Relaxed structures from a DFT study of Pt on Si's site in Si (Fd-3m)

They can include metastable forms and reference structures, such as a clean host or a free molecule. Learned potentials proposed many of the starting structures, and made any amorphous part.

A periodic cell (PtSi255, charge +1, net moment 1 μB), relaxed in DD-r2SCAN (8.5% exact exchange):
256
Lattice="-10.8755 10.8755 10.8755 10.8755 -10.8755 10.8755 10.8755 10.8755 -10.8755" pbc="T T T"
Si 9.516 9.517 -9.514
Si 8.156 10.875 -8.156
Si 6.797 9.517 -6.797
Si 12.233 9.512 -6.798
Si 6.797 14.949 -6.797
Si 8.153 8.154 -5.439
Si 13.594 8.153 -5.441
Si 5.44 10.874 -5.434
Si 10.875 10.874 -5.441
Si 5.443 16.301 -5.43
Si 14.956 4.084 -4.072
Si 6.795 6.795 -4.078
Si 12.233 6.796 -4.081
Si 4.08 9.517 -4.075
Si 9.515 9.515 -4.081
Si 6.801 12.235 -4.075
Si 4.078 14.945 -4.073
Si 16.316 2.72 -2.72
Si 8.155 5.437 -2.72
Si 13.589 5.446 -2.71
Si 5.44 8.156 -2.718
Si 10.873 8.154 -2.724
Si 2.719 10.874 -2.716
Si 8.163 10.872 -2.716
Si 5.44 13.589 -2.715
Si 2.724 16.29 -2.695
Si 4.076 1.359 -1.353
Si 1.358 4.08 -1.357
Si 6.795 4.078 -1.362
Si 12.233 4.076 -1.361
Si 4.081 6.791 -1.365
Si 9.518 6.797 -1.359
Si 1.359 9.515 -1.358
Si 6.804 9.515 -1.356
Si 4.079 12.231 -1.356
Si 4.078 17.667 -1.351
Si 1.358 20.389 -1.351
Si 1.356 14.939 -1.344
Si -0.001 0.002 0.004
Si 5.437 0 0.004
Si 16.315 0.001 -0.003
Si 2.718 2.722 0.003
Si 8.153 2.717 -0.002
Si 13.594 2.716 -0.003
Si 5.44 5.439 -0.001
Si 10.873 5.433 -0.002
Si 16.306 5.439 0.005
Si 2.718 8.153 -0.004
Si 8.169 8.16 0.004
Si 13.567 8.175 0.018
Si -0.001 10.874 0.002
Si 5.441 10.873 0.001
Si 2.721 13.586 0.009
Si 0 16.311 0.004
Si 2.718 19.029 0.005
Si 4.078 -1.361 1.361
Si 9.516 -1.358 1.36
Si 14.954 -1.358 1.358
Si 1.357 1.363 1.361
Si 6.797 1.36 1.361
Si 12.233 1.358 1.356
Si 17.672 1.358 1.359
Si 4.08 4.082 1.36
Si 9.515 4.075 1.359
Si 14.951 4.072 1.36
Si 1.359 6.798 1.359
Si 6.804 6.801 1.359
Si 12.233 6.786 1.366
Si -1.362 9.517 1.36
Si 4.08 9.514 1.357
Si 9.533 9.524 1.368
Si 1.358 12.231 1.364
Si 6.8 12.234 1.361
Si -1.361 14.952 1.362
Si 4.079 14.951 1.363
Si 1.359 17.669 1.363
Si 5.44 -2.722 2.72
Si 10.875 -2.715 2.721
Si 16.312 -2.715 2.719
Si 2.717 0 2.719
Si 8.156 0 2.719
Si 13.592 0 2.719
Si -0.005 2.724 2.72
Si 5.44 2.722 2.718
Si 10.875 2.715 2.717
Si 16.312 2.715 2.719
Si 2.719 5.44 2.718
Si 8.163 5.441 2.716
Si 13.594 5.428 2.723
Si -0.001 8.158 2.718
Si 5.441 8.158 2.717
Si 10.893 8.158 2.72
Si -2.721 10.876 2.719
Si 2.72 10.875 2.719
Si 8.161 10.875 2.719
Si -0.001 13.593 2.72
Si 5.441 13.593 2.721
Si 2.719 16.311 2.721
Si -0.005 19.027 2.719
Si 9.515 -4.075 4.08
Si 14.951 -4.072 4.079
Si 6.797 -1.36 4.077
Si 12.233 -1.358 4.082
Si -1.36 1.359 4.077
Si 4.078 1.361 4.077
Si 9.516 1.357 4.078
Si 14.954 1.358 4.08
Si 1.359 4.082 4.075
Si 6.801 4.081 4.079
Si 12.233 4.07 4.081
Si -1.361 6.799 4.076
Si 4.079 6.8 4.075
Si 9.522 6.797 4.089
Si 14.952 6.777 4.09
Si 12.283 9.446 4.149
Si -4.076 9.514 4.08
Si 1.358 9.52 4.075
Si 6.8 9.517 4.078
Si -1.362 12.234 4.078
Si 4.08 12.237 4.081
Si 1.359 14.953 4.079
Si -1.367 17.666 4.079
Si 5.44 -5.439 5.439
Si 10.873 -5.433 5.441
Si 8.153 -2.717 5.441
Si 13.594 -2.716 5.442
Si 5.437 0 5.435
Si 10.871 0 5.443
Si -2.718 2.716 5.437
Si 2.718 2.722 5.433
Si 8.158 2.717 5.435
Si 13.594 2.714 5.441
Si 0 5.44 5.434
Si 5.44 5.442 5.433
Si 10.876 5.428 5.443
Si -2.718 8.153 5.441
Si 2.721 8.165 5.429
Si 8.158 8.157 5.437
Si -0.001 10.877 5.437
Si 5.441 10.878 5.437
Si -2.729 13.589 5.432
Si 2.718 13.598 5.442
Si -0.004 16.309 5.436
Si 13.612 8.096 5.499
Si 9.518 -6.797 6.797
Si 6.795 -4.078 6.8
Si 12.233 -4.076 6.799
Si 4.076 -1.36 6.792
Si 9.509 -1.36 6.804
Si 1.358 1.362 6.79
Si 6.797 1.359 6.792
Si 12.234 1.356 6.801
Si -1.363 4.081 6.791
Si 4.078 4.084 6.789
Si 9.513 4.072 6.8
Si -4.079 6.795 6.8
Si 1.356 6.812 6.783
Si 6.797 6.797 6.798
Si 12.224 6.759 6.836
Si -6.799 9.505 6.817
Si -1.361 9.518 6.796
Si 4.079 9.52 6.794
Si 9.522 9.505 6.798
Si -4.095 12.236 6.787
Si 1.359 12.236 6.796
Si 6.804 12.236 6.794
Si -1.366 14.951 6.795
Si 13.589 -5.446 8.148
Si 2.719 0.003 8.147
Si 0.001 2.723 8.147
Si 5.443 2.727 8.144
Si 2.724 5.461 8.133
Si -2.73 10.871 8.149
Si 10.873 -8.154 8.162
Si 8.155 -5.437 8.158
Si 5.431 -2.714 8.158
Si 10.871 -2.717 8.161
Si 8.146 0.004 8.165
Si 10.875 2.715 8.159
Si -2.718 5.437 8.158
Si 8.158 5.439 8.156
Si -5.432 8.149 8.169
Si 0 8.16 8.154
Si 5.44 8.162 8.153
Si 10.876 8.152 8.166
Si -8.157 10.872 8.167
Si 2.719 10.877 8.154
Si 8.163 10.879 8.154
Si -5.445 13.59 8.155
Si -0.004 13.593 8.153
Si 9.515 -9.515 9.519
Si 6.795 -6.795 9.517
Si 4.08 -4.065 9.53
Si 9.51 -4.076 9.519
Si 1.358 -1.354 9.505
Si 6.781 -1.36 9.526
Si -1.353 1.37 9.517
Si 4.077 1.371 9.496
Si 9.514 1.357 9.518
Si -4.078 4.078 9.516
Si 1.349 4.117 9.478
Si 6.796 4.08 9.514
Si -1.362 6.803 9.513
Si 4.078 6.806 9.511
Si 9.513 6.794 9.522
Si -4.079 9.516 9.522
Si 1.359 9.519 9.513
Si 6.801 9.516 9.513
Si -1.367 12.236 9.51
Si 4.08 12.234 9.513
Si 2.737 2.779 10.815
Si 8.153 -8.154 10.878
Si 10.871 -5.434 10.877
Si 8.147 -2.713 10.881
Si 0.018 0 10.878
Si 5.412 0.025 10.887
Si -2.718 2.718 10.877
Si 8.157 2.722 10.872
Si -5.435 5.434 10.881
Si 0.001 5.447 10.871
Si 5.443 5.45 10.868
Si -2.718 8.158 10.878
Si 2.718 8.162 10.873
Si 8.158 8.159 10.877
Si -0.005 10.875 10.871
Si 9.508 -6.79 12.234
Si 6.78 -4.068 12.235
Si 1.409 1.428 12.166
Si 6.8 1.361 12.233
Si -1.353 4.078 12.225
Si 4.076 4.098 12.224
Si -4.074 6.794 12.235
Si 1.358 6.805 12.233
Si 6.797 6.803 12.236
Si 4.045 -1.322 12.271
Si 8.145 -5.43 13.599
Si 5.412 -2.706 13.619
Pt 2.616 -0.001 13.595
Si 0.019 2.716 13.594
Si 5.412 2.707 13.57
Si -2.712 5.435 13.598
Si 2.719 5.448 13.591
Si 8.146 5.43 13.59
Si 4.045 1.323 14.917
Si -1.342 1.351 14.946
Si 1.358 4.09 14.948
Si -4.072 4.075 14.955
Si 6.78 4.068 14.955
Si -6.795 6.794 14.953
Si 0.018 0 16.312
Si 5.412 -0.025 16.301
Si -2.707 2.715 16.31
Si 2.691 2.701 16.296
Si 5.431 5.436 16.309
Si 1.358 1.353 17.685
Si 4.08 4.065 17.66

A periodic cell (PtSi255), relaxed in DD-r2SCAN (8.5% exact exchange):
256
Lattice="-10.8755 10.8755 10.8755 10.8755 -10.8755 10.8755 10.8755 10.8755 -10.8755" pbc="T T T"
Si 8.158 10.856 -8.155
Si 10.885 8.152 -8.15
Si 9.529 6.797 -6.783
Si 6.798 9.503 -6.791
Si 9.514 12.218 -6.797
Si 5.432 5.443 -5.428
Si 10.896 5.443 -5.415
Si 8.161 8.151 -5.428
Si 5.435 10.853 -5.427
Si 10.879 10.868 -5.434
Si 8.154 13.571 -5.436
Si 4.07 4.085 -4.07
Si 9.521 4.089 -4.066
Si 14.96 4.072 -4.068
Si 6.797 6.797 -4.068
Si 4.072 9.505 -4.066
Si 9.523 9.509 -4.07
Si 6.794 12.219 -4.073
Si 12.266 6.794 -4.045
Si 5.434 2.727 -2.713
Si 10.877 2.719 -2.717
Si 8.159 5.443 -2.707
Si 13.639 5.433 -2.672
Si 5.434 8.151 -2.707
Si 10.889 8.155 -2.706
Si 2.716 10.875 -2.717
Si 8.159 10.867 -2.713
Si 5.439 13.594 -2.725
Si 2.73 16.317 -2.731
Si 4.073 1.361 -1.361
Si 17.668 4.013 -1.367
Si 6.797 4.081 -1.353
Si 12.241 4.07 -1.352
Si 4.07 6.795 -1.35
Si 9.523 6.799 -1.35
Si 1.352 9.524 -1.352
Si 6.796 9.513 -1.353
Si 4.079 12.239 -1.361
Si 1.369 14.965 -1.365
Si 5.435 0.002 -0.001
Si 2.708 2.719 0.001
Si 8.157 2.717 0.001
Si 13.555 2.659 -0.007
Si 19.034 2.671 -0.011
Si 5.433 5.436 0.005
Si 10.884 5.436 0.005
Si 2.709 8.158 0.005
Si 8.16 8.159 0.005
Si 0.038 10.936 -0.007
Si 5.436 10.878 0.001
Si 2.739 13.617 -0.003
Si 0.009 16.32 -0.003
Si 0.008 21.733 -0.003
Si 16.34 5.266 0.097
Si 4.081 -1.36 1.36
Si 12.207 1.321 1.363
Si 17.669 1.329 1.36
Si 1.356 1.351 1.358
Si 6.795 1.359 1.361
Si 14.903 3.976 1.371
Si 4.071 4.075 1.361
Si 9.52 4.075 1.359
Si 1.343 6.8 1.361
Si 6.797 6.797 1.357
Si 12.25 6.794 1.361
Si 4.073 9.519 1.359
Si 9.522 9.52 1.361
Si -1.31 9.618 1.371
Si 6.798 12.236 1.361
Si 1.386 12.273 1.363
Si -1.354 14.968 1.36
Si 4.093 14.966 1.363
Si 1.369 17.674 1.361
Si -1.353 20.379 1.361
Si 5.44 -2.717 2.724
Si 10.863 -2.726 2.724
Si 16.306 -2.726 2.726
Si 2.719 -0.004 2.723
Si 8.154 0 2.723
Si 13.581 -0.024 2.722
Si -0.011 2.707 2.718
Si 5.434 2.716 2.721
Si 10.88 2.716 2.719
Si 16.294 2.661 2.729
Si 2.707 5.438 2.714
Si 8.16 5.439 2.713
Si 13.618 5.43 2.706
Si -0.025 8.165 2.706
Si 5.434 8.155 2.712
Si 10.886 8.157 2.714
Si -2.701 10.934 2.729
Si 2.713 10.878 2.719
Si 8.159 10.878 2.721
Si 0.012 13.618 2.722
Si 5.439 13.594 2.723
Si -2.713 16.32 2.726
Si 2.73 16.321 2.724
Si -1.447 6.789 3.993
Si 4.087 -4.075 4.089
Si 9.506 -4.081 4.089
Si 14.94 -4.078 4.093
Si 1.368 -1.366 4.089
Si 6.796 -1.357 4.087
Si 12.222 -1.372 4.087
Si 14.94 1.321 4.092
Si 4.075 1.357 4.084
Si 9.516 1.361 4.081
Si 17.651 4.029 4.073
Si 1.342 4.078 4.068
Si 6.795 4.085 4.07
Si 12.248 4.08 4.072
Si 4.07 6.797 4.07
Si 9.523 6.797 4.07
Si 1.345 9.515 4.072
Si 6.798 9.509 4.069
Si -4.058 9.566 4.074
Si 4.077 12.233 4.08
Si -1.347 12.273 4.093
Si -4.08 14.967 4.085
Si 1.371 14.966 4.087
Si 6.797 14.951 4.087
Si 10.872 -0.001 5.443
Si 2.708 2.722 5.433
Si 8.158 2.733 5.428
Si 13.596 2.713 5.436
Si -0.051 5.442 5.387
Si 5.433 5.442 5.428
Si 10.887 5.44 5.427
Si -2.728 8.161 5.415
Si 2.706 8.154 5.427
Si 8.16 8.152 5.428
Si -5.437 10.9 5.44
Si -0.003 10.882 5.436
Si 5.435 10.861 5.428
Si -2.717 13.616 5.449
Si 2.721 13.595 5.443
Si 5.442 -5.438 5.451
Si 10.861 -5.437 5.456
Si 2.732 -2.719 5.456
Si 8.151 -2.718 5.451
Si 13.573 -2.724 5.46
Si 5.436 -0.001 5.45
Si 9.502 -6.789 6.825
Si 6.797 -4.078 6.818
Si 12.202 -4.075 6.831
Si 4.091 -1.367 6.825
Si 9.508 -1.353 6.808
Si 1.359 1.358 6.798
Si 6.794 1.384 6.786
Si 12.234 1.361 6.799
Si -1.371 4.077 6.781
Si 4.068 4.088 6.786
Si 9.522 4.089 6.789
Si 14.96 4.079 6.784
Si -4.079 6.797 6.78
Si 1.325 6.795 6.764
Si 6.797 6.797 6.788
Si 12.268 6.799 6.764
Si -1.367 9.515 6.784
Si 4.071 9.506 6.789
Si 9.525 9.506 6.786
Si 1.359 12.233 6.799
Si 6.799 12.21 6.786
Si -4.076 12.251 6.802
Si 8.163 0.039 8.142
Si -0.006 2.722 8.148
Si 5.433 2.738 8.147
Si -2.724 5.437 8.145
Si 2.696 5.442 8.135
Si 8.16 5.444 8.149
Si -5.434 8.157 8.145
Si -0.012 8.153 8.145
Si 5.433 8.15 8.149
Si 10.897 8.152 8.135
Si 8.16 10.856 8.147
Si 5.43 13.555 8.141
Si 10.87 -8.161 8.163
Si 8.136 -5.433 8.2
Si 13.579 -5.437 8.169
Si 5.457 -2.724 8.2
Si 10.83 -2.714 8.204
Si 2.723 0.004 8.163
Si 10.882 2.735 8.151
Si -2.722 10.876 8.15
Si 2.711 10.859 8.151
Si 12.214 -6.792 9.527
Si 1.38 -1.365 9.527
Si 6.8 -1.295 9.509
Si -1.356 1.358 9.514
Si 4.069 1.39 9.508
Si 9.522 1.386 9.512
Si -4.076 4.076 9.511
Si 1.347 4.087 9.508
Si 6.796 4.092 9.51
Si -6.789 6.798 9.509
Si -1.369 6.796 9.509
Si 4.063 6.796 9.503
Si 9.53 6.798 9.503
Si -9.505 9.508 9.508
Si -4.082 9.518 9.511
Si 1.348 9.505 9.51
Si 6.797 9.503 9.51
Si -1.361 12.231 9.515
Si 4.071 12.208 9.512
Si 9.524 12.205 9.508
Si 4.158 -4.108 9.605
Si 9.434 -4.049 9.605
Si 10.844 -5.432 10.889
Si 2.75 -2.725 10.889
Si 0.01 0 10.876
Si 5.435 0.048 10.865
Si -2.718 2.717 10.874
Si 2.709 2.737 10.873
Si 8.159 2.741 10.873
Si -5.429 5.441 10.872
Si -0.011 5.441 10.873
Si 5.43 5.444 10.87
Si 2.709 8.149 10.872
Si -8.147 8.153 10.873
Si -2.729 8.153 10.872
Si 8.163 8.15 10.87
Si -0.021 10.852 10.873
Si 5.434 10.854 10.873
Si 8.128 -2.548 10.973
Pt 6.796 -4.078 12.124
Si 9.49 -6.825 12.22
Si 4.103 -1.331 12.22
Si 1.362 1.368 12.233
Si 6.8 1.39 12.236
Si -1.363 4.079 12.236
Si 4.071 4.091 12.236
Si -4.079 6.797 12.237
Si 1.349 6.796 12.237
Si 6.797 6.797 12.235
Si -1.375 9.504 12.238
Si 4.071 9.502 12.235
Si 8.034 -5.497 13.511
Si 5.56 -2.658 13.511
Si 2.728 0.012 13.594
Si -0.001 2.722 13.598
Si 5.435 2.739 13.596
Si -2.723 5.435 13.6
Si 2.708 5.442 13.601
Si 4.165 -4.07 14.868
Si 1.375 -1.359 14.943
Si -1.357 1.362 14.959
Si 4.079 1.376 14.954
Si 1.35 4.085 14.964
Si 5.445 -5.442 16.29
Si 2.769 -2.724 16.262
Si 0.009 -0.003 16.309
Si -2.719 2.72 16.326
Si 2.714 2.727 16.317
Si 4.088 -1.358 17.656
Si 1.359 1.361 17.673
Si 2.723 -0.003 19.023

A periodic cell (PtSi255, charge +2), relaxed in r2SCAN:
256
Lattice="-10.8885 10.8885 10.8885 10.8885 -10.8885 10.8885 10.8885 10.8885 -10.8885" pbc="T T T"
Si 9.527 9.529 -9.527
Si 8.168 10.886 -8.163
Si 9.527 6.807 -6.804
Si 6.804 9.529 -6.804
Si 6.804 14.968 -6.804
Si 13.604 8.161 -5.452
Si 16.324 5.447 -5.441
Si 8.162 8.165 -5.446
Si 5.443 10.888 -5.444
Si 10.891 10.881 -5.441
Si 8.167 13.608 -5.441
Si 4.082 4.084 -4.079
Si 9.527 4.084 -4.081
Si 6.806 6.802 -4.086
Si 12.248 6.805 -4.083
Si 4.084 9.528 -4.083
Si 9.523 9.528 -4.083
Si 6.802 12.249 -4.083
Si 5.442 2.723 -2.718
Si 2.72 5.447 -2.719
Si 8.162 5.442 -2.723
Si 13.604 5.436 -2.727
Si 5.441 8.163 -2.725
Si 10.879 8.161 -2.727
Si 2.725 10.889 -2.723
Si 8.161 10.888 -2.723
Si 5.445 13.614 -2.725
Si 2.724 16.335 -2.723
Si 4.08 1.363 -1.36
Si 9.527 1.361 -1.359
Si 14.969 1.36 -1.362
Si 20.415 1.359 -1.36
Si 6.804 4.084 -1.359
Si 12.248 4.08 -1.36
Si 17.693 4.076 -1.361
Si 4.084 6.805 -1.36
Si 9.523 6.805 -1.36
Si 14.971 6.79 -1.36
Si 1.368 9.527 -1.361
Si 6.803 9.526 -1.362
Si 12.233 9.528 -1.36
Si 9.519 12.25 -1.361
Si 4.083 12.251 -1.362
Si 1.364 14.972 -1.361
Si 6.802 14.972 -1.361
Si -0.001 0 0
Si 5.443 0 0
Si 10.887 0 0.001
Si 16.332 0 0.001
Si 2.718 2.725 0.003
Si 8.168 2.725 -0.002
Si 13.608 2.718 0
Si 19.055 2.718 0.001
Si -0.004 5.447 0.008
Si 5.443 5.444 0.001
Si 10.891 5.448 -0.007
Si 16.332 5.433 0.001
Si 2.725 8.165 0.001
Si 8.161 8.165 0
Si 0.01 10.889 0
Si 5.443 10.889 0
Si 10.876 10.889 0
Si 2.725 13.612 0
Si 8.161 13.612 0.001
Si 2.718 19.052 -0.002
Si 9.527 -1.361 1.36
Si 14.969 -1.36 1.363
Si 1.359 1.361 1.36
Si 6.806 1.363 1.361
Si 12.248 1.359 1.361
Si 17.694 1.36 1.363
Si -1.362 4.08 1.361
Si 4.082 4.084 1.36
Si 9.53 4.087 1.364
Si 14.97 4.076 1.362
Si 1.364 6.805 1.361
Si 6.802 6.805 1.361
Si 12.249 6.806 1.372
Si -1.347 9.528 1.361
Si 4.083 9.526 1.363
Si 9.519 9.527 1.362
Si 1.368 12.25 1.362
Si 6.803 12.251 1.363
Si -1.363 14.971 1.372
Si 4.084 14.972 1.361
Si 1.357 17.691 1.364
Si 10.885 -2.719 2.724
Si 16.331 -2.718 2.724
Si 2.72 -0.001 2.719
Si 8.167 0.001 2.719
Si 13.607 0.002 2.726
Si 0.002 2.719 2.724
Si 5.444 2.724 2.719
Si 10.89 2.724 2.72
Si 16.332 2.718 2.724
Si -2.718 5.436 2.728
Si 2.724 5.442 2.724
Si 8.167 5.447 2.72
Si 13.613 5.442 2.719
Si 0.007 8.161 2.728
Si 5.445 8.164 2.726
Si 10.885 8.17 2.719
Si -2.724 10.864 2.722
Si 2.725 10.888 2.724
Si 8.161 10.889 2.724
Si 0.002 13.607 2.719
Si 5.441 13.614 2.726
Si 2.72 16.33 2.72
Si -0.004 19.054 2.72
Si 9.527 -4.084 4.082
Si 14.971 -4.079 4.084
Si 1.36 -1.361 4.08
Si 6.805 -1.361 4.076
Si 12.245 -1.363 4.087
Si -1.359 1.363 4.087
Si 4.082 1.361 4.076
Si 9.527 1.361 4.08
Si 14.971 1.359 4.084
Si 1.359 4.084 4.082
Si 6.804 4.084 4.08
Si 12.247 4.082 4.085
Si -1.362 6.805 4.084
Si 4.08 6.802 4.087
Si 9.525 6.804 4.085
Si 14.96 6.806 4.083
Si -4.085 9.528 4.099
Si 1.364 9.528 4.084
Si 6.802 9.528 4.084
Si 12.249 9.517 4.083
Si 4.084 12.25 4.084
Si 9.523 12.249 4.084
Si -1.363 12.26 4.083
Si -4.074 14.971 4.083
Si 1.361 14.973 4.085
Si 10.885 -5.442 5.447
Si 8.162 -2.719 5.442
Si 13.608 -2.719 5.447
Si 5.443 0 5.433
Si 10.884 0.008 5.448
Si 2.724 2.719 5.442
Si 8.171 2.728 5.437
Si 13.612 2.723 5.442
Si -5.437 5.447 5.442
Si 0.001 5.442 5.447
Si 5.451 5.441 5.448
Si 10.89 5.447 5.442
Si 2.724 8.165 5.447
Si 8.166 8.169 5.442
Si -0.004 10.881 5.442
Si 5.443 10.889 5.445
Si -2.727 13.607 5.448
Si 2.72 13.608 5.442
Si 8.162 13.612 5.447
Si -0.003 16.33 5.442
Si -2.717 8.161 5.453
Si -5.445 10.889 5.456
Si 9.527 -6.807 6.805
Si 6.815 -4.083 6.806
Si 12.25 -4.084 6.805
Si 4.083 -1.361 6.79
Si 9.526 -1.371 6.806
Si 1.361 1.372 6.806
Si 6.804 1.361 6.79
Si 12.252 1.361 6.805
Si -1.364 4.084 6.805
Si 4.072 4.083 6.806
Si 9.527 4.084 6.805
Si 14.968 4.087 6.802
Si -4.084 6.805 6.809
Si 1.359 6.807 6.805
Si 6.804 6.809 6.805
Si 12.247 6.804 6.807
Si -6.807 9.527 6.813
Si -1.362 9.528 6.809
Si 4.082 9.529 6.805
Si 9.53 9.525 6.802
Si -4.084 12.25 6.813
Si 6.804 12.248 6.805
Si 1.357 12.252 6.802
Si 4.082 14.968 6.805
Si 10.885 -8.165 8.17
Si 8.162 -5.447 8.17
Si 5.418 -2.722 8.167
Si 10.89 -2.719 8.17
Si 2.722 -0.025 8.167
Si 8.165 0.025 8.167
Si -0.004 2.719 8.17
Si 5.468 2.722 8.167
Si 10.895 2.728 8.161
Si -2.722 5.442 8.17
Si 2.724 5.447 8.17
Si 8.171 5.452 8.161
Si -5.444 8.165 8.171
Si 0.002 8.165 8.17
Si 5.444 8.17 8.166
Si 10.89 8.169 8.165
Si -8.169 10.889 8.171
Si -2.722 10.888 8.171
Si 2.718 10.887 8.164
Si 8.168 10.891 8.164
Si -0.004 13.608 8.166
Si 5.442 13.607 8.166
Si 12.245 -6.802 9.526
Si 9.526 -4.083 9.517
Si 6.809 -1.366 9.523
Si 4.078 1.365 9.524
Si 9.542 1.361 9.528
Si 1.361 4.083 9.517
Si 6.804 4.099 9.528
Si -6.806 6.805 9.53
Si -1.359 6.802 9.526
Si 4.082 6.813 9.528
Si 9.527 6.809 9.528
Si -9.529 9.528 9.53
Si -4.082 9.526 9.529
Si 1.359 9.529 9.528
Si 6.806 9.528 9.526
Si 2.721 -2.721 10.864
Si 8.165 -2.722 10.914
Pt 5.444 0 10.889
Si 2.721 2.722 10.914
Si 8.165 2.722 10.864
Si -5.445 5.444 10.889
Si 0.002 5.441 10.897
Si 10.884 5.441 10.881
Si 5.443 5.456 10.889
Si -2.72 8.163 10.891
Si 2.72 8.17 10.89
Si 8.166 8.17 10.888
Si 6.804 -4.098 12.25
Si 1.344 1.361 12.25
Si -1.366 4.084 12.25
Si 4.083 4.099 12.25
Si -4.084 6.805 12.248
Si 1.359 6.809 12.25
Si -6.808 9.526 12.249
Si 4.078 -1.365 12.254
Si 6.809 1.366 12.255
Si 6.804 6.813 12.25
Si 5.468 -2.721 13.61
Si 2.721 0.025 13.611
Si -0.009 2.728 13.617
Si 5.418 2.722 13.611
Si -2.726 5.447 13.612
Si 8.162 5.447 13.608
Si 2.715 5.452 13.617
Si -5.446 8.165 13.607
Si 4.082 1.361 14.988
Si -4.082 4.087 14.975
Si 1.36 4.084 14.973
Si -6.806 6.805 14.968
Si 2.724 -2.719 16.336
Si 0.002 0.008 16.33
Si 2.715 2.728 16.341
Si 5.435 5.441 16.33
Si 1.359 1.361 17.698
